Relaxed surfaces of AcSCl (F-43m)

Miller indices refer to the conventional cell with roughly a = 7.0 Å. A slab's termination, or an adsorbate's site, needn't be the most stable one. Unless it was free, the lattice is the bulk crystal's, which may come from another functional.

A (110) slab (12 Ac, 12 Cl and 12 S atoms), relaxed in r2SCAN+rVV10:
36
Lattice="4.969 0 0 0 14.0544 0 0 0 30.7069" pbc="T T F"
Cl 2.484 12.001 7.752
S 2.484 1.552 8.072
Ac 0 14.05 8.217
Cl 0 8.861 10.03
Ac 2.484 3.524 10.419
S 0 5.145 10.426
Cl 0 1.738 10.494
Ac 2.484 10.61 10.48
S 0 12.323 10.52
Ac 0 7.028 12.692
S 2.484 8.827 12.804
S 2.484 1.809 12.918
Cl 2.484 5.348 12.864
Cl 2.484 12.335 12.901
Ac 0 0.08 12.973
Cl 0 1.874 15.353
Ac 2.484 3.664 15.353
S 0 5.382 15.353
Cl 0 8.789 15.353
Ac 2.484 10.505 15.353
S 0 12.307 15.353
Ac 0 0.08 17.734
S 2.484 1.809 17.789
Cl 2.484 5.348 17.843
Cl 2.484 12.335 17.806
S 2.484 8.827 17.903
Ac 0 7.028 18.015
Cl 0 1.738 20.213
Ac 2.484 10.61 20.227
S 0 12.323 20.187
Ac 2.484 3.524 20.288
S 0 5.145 20.281
Cl 0 8.861 20.677
Ac 0 14.05 22.49
S 2.484 1.552 22.635
Cl 2.484 12.001 22.955

A (110) slab (6 Ac, 6 Cl and 6 S atoms), relaxed in r2SCAN+rVV10:
18
Lattice="4.969 0 0 0 7.0272 0 0 0 28.2224" pbc="T T F"
Cl 2.484 5.18 7.607
S 2.484 1.579 8.038
Ac 0 0.017 8.157
Ac 2.484 3.535 10.238
S 0 5.291 10.415
Cl 0 1.824 10.457
Cl 2.484 5.312 12.82
Ac 0 0.052 12.949
S 2.484 1.804 12.852
Ac 2.484 3.566 15.273
Cl 0 1.799 15.403
S 0 5.318 15.371
S 2.484 1.777 17.807
Cl 2.484 5.337 17.765
Ac 0 0.022 17.984
Ac 2.484 3.531 20.066
S 0 5.093 20.184
Cl 0 1.667 20.616

A (331) slab (10 Ac, 10 Cl and 10 S atoms), relaxed in r2SCAN+rVV10 with the first 12 atoms held:
30
Lattice="4.969 0 0 2.4845 10.8296 0 0 0 31.1154" pbc="T T F"
S 2.484 2.85 12.736
Ac 4.969 1.14 13.139
Cl 4.969 10.26 13.543
S 4.969 6.84 14.349
Ac 2.484 5.13 14.752
Cl 4.969 3.42 15.155
S 0 0 15.961
Ac 4.969 9.12 16.364
Cl 2.484 7.41 16.767
S 2.484 3.99 17.573
Ac 4.969 2.28 17.976
Cl 2.484 0.57 18.379
S 2.485 1.758 8.029
Cl 4.969 9.113 8.424
Ac 4.969 0.2 8.502
S 4.969 5.618 9.57
Ac 2.484 4.045 9.923
Cl 4.969 2.323 10.432
S 2.485 9.717 11.1
Ac 4.969 7.937 11.307
Cl 2.484 6.34 11.977
S 4.969 7.948 19.269
Ac 2.484 6.249 19.661
Cl 4.969 4.547 19.978
S 4.969 1.05 20.737
Ac 4.969 10.209 21.108
Cl 2.484 8.577 21.935
S 2.484 4.745 22.344
Ac 4.969 3.234 22.579
Cl 2.484 1.319 23.492

A (111) slab (4 Ac, 4 Cl and 4 S atoms), relaxed in r2SCAN+rVV10 with the first 6 atoms held:
12
Lattice="4.969 0 0 -2.4845 4.3033 0 0 0 30" pbc="T T F"
S 0 0 11.957
Ac 0 2.869 12.971
Cl 2.484 1.434 13.986
S 0 2.869 16.014
Ac 2.484 1.434 17.029
Cl 0 0 18.043
S 2.484 1.434 7.986
Ac 0 0 8.826
Cl 0 2.869 10.035
S 2.484 1.434 20.158
Ac 0 0 20.969
Cl 0 2.869 22.368

A (211) slab (20 Ac, 20 Cl and 20 S atoms), relaxed in r2SCAN+rVV10 with the first 30 atoms held:
60
Lattice="9.9379 0 0 4.969 12.1714 0 0 0 30.1442" pbc="T T F"
Ac 2.484 0 12.203
Ac 7.453 0 12.203
S 2.484 3.043 12.203
S 7.453 3.043 12.203
Cl 7.453 9.129 12.203
Cl 12.422 9.129 12.203
Cl 4.969 1.014 13.638
Cl 9.938 1.014 13.638
Ac 4.969 4.057 13.638
Ac 9.938 4.057 13.638
S 4.969 7.1 13.638
S 9.938 7.1 13.638
Cl 2.484 5.071 15.072
Cl 7.453 5.071 15.072
Ac 7.453 8.114 15.072
Ac 12.422 8.114 15.072
S 7.453 11.157 15.072
S 12.422 11.157 15.072
Ac 0 0 16.507
Ac 4.969 0 16.507
S 4.969 3.043 16.507
S 9.938 3.043 16.507
Cl 4.969 9.129 16.507
Cl 9.938 9.129 16.507
Cl 2.484 1.014 17.941
Cl 7.453 1.014 17.941
Ac 2.484 4.057 17.941
Ac 7.453 4.057 17.941
S 7.453 7.1 17.941
S 12.422 7.1 17.941
Cl 4.969 9.627 7.715
S 9.938 3.157 7.938
Ac 9.938 0.237 8.326
Cl 2.668 1.071 9.122
Cl 7.27 1.071 9.122
S 7.498 7.019 9.422
S 12.378 7.019 9.422
Ac 2.259 4.14 9.491
Ac 7.679 4.14 9.491
Cl 4.969 4.799 10.461
Ac 4.969 8.082 10.552
Ac 9.938 8.219 10.807
Cl 9.938 5.133 10.908
S 4.969 11.205 10.861
S 9.938 11.12 10.952
Cl 4.969 5.073 19.202
Ac 9.938 8.029 19.262
S 9.938 11.128 19.254
Cl 9.938 5.099 19.55
S 4.969 11.229 19.599
Ac 4.969 8.064 19.7
Ac 7.624 12.142 20.648
Ac 12.252 12.142 20.648
S 2.608 2.848 20.734
S 7.33 2.848 20.734
Cl 7.67 9.124 21.073
Cl 12.206 9.124 21.073
Ac 4.969 3.942 21.889
S 4.969 6.695 22.153
Cl 4.969 0.602 22.564
